Relaxed structures: Fm-3m Al(100) on Pm-3m ZrRh3(100)

2 cells of Al(100) on 1 of ZrRh3(100), with [010] along [010]; the film is strained by −1.4% and −1.4% in the plane and +1.7% along its normal. The learned potential PET-MAD placed the film on the substrate, for up to three pairs of terminations. DFT then relaxed up to 6 Å on each side of the interface, with the rest of the substrate held and the rest of the film rigid, and the same atoms of each slab alone.

The interface (Al12Rh9Zr3), relaxed in r2SCAN+rVV10:
24
Lattice="3.9219 0 0 0 3.9219 0 0 0 34.56" pbc="T T F"
Rh 1.961 1.96 6.501
Zr 0.001 3.921 6.574
Rh 3.921 1.96 8.418
Rh 1.96 3.922 8.418
Zr 3.92 0.001 10.403
Rh 1.961 1.961 10.384
Rh 1.96 0.001 12.332
Rh 3.921 1.962 12.332
Zr 3.92 0.002 14.268
Rh 1.96 1.963 14.287
Rh 1.959 0.002 16.267
Rh 3.92 1.963 16.267
Al 3.92 0.003 17.816
Al 1.959 1.964 17.814
Al 1.957 0.005 19.923
Al 3.918 1.966 19.923
Al 3.917 0.007 22.068
Al 1.956 1.968 22.066
Al 1.955 0.007 24.111
Al 3.916 1.968 24.111
Al 3.916 0.007 26.148
Al 1.955 1.968 26.148
Al 1.956 0.006 28.198
Al 3.917 1.967 28.198

The strained slab of Fm-3m Al(100) alone (Al12), relaxed in r2SCAN+rVV10:
12
Lattice="3.9219 0 0 0 3.9219 0 0 0 24" pbc="T T F"
Al 3.913 0.013 6.899
Al 1.952 1.974 6.899
Al 1.952 0.013 8.929
Al 3.913 1.974 8.929
Al 3.912 0.013 10.951
Al 1.951 1.974 10.951
Al 1.95 0.012 13.018
Al 3.912 1.973 13.018
Al 3.911 0.012 15.055
Al 1.95 1.973 15.055
Al 1.952 0.011 17.105
Al 3.913 1.971 17.105
